Relaxed crystal structures

Hf5BN4 (I4/m), relaxed in PBEsol:
{"group": "I4/m", "cell": {"a": 7.217, "c": 4.54}, "sites": [["Hf", "2a", 0, 0, 0], ["Hf", "8h", 0.1986, 0.4011, 0], ["B", "2b", 0, 0, 0.5], ["N", "8h", 0.1019, 0.6986, 0]]}
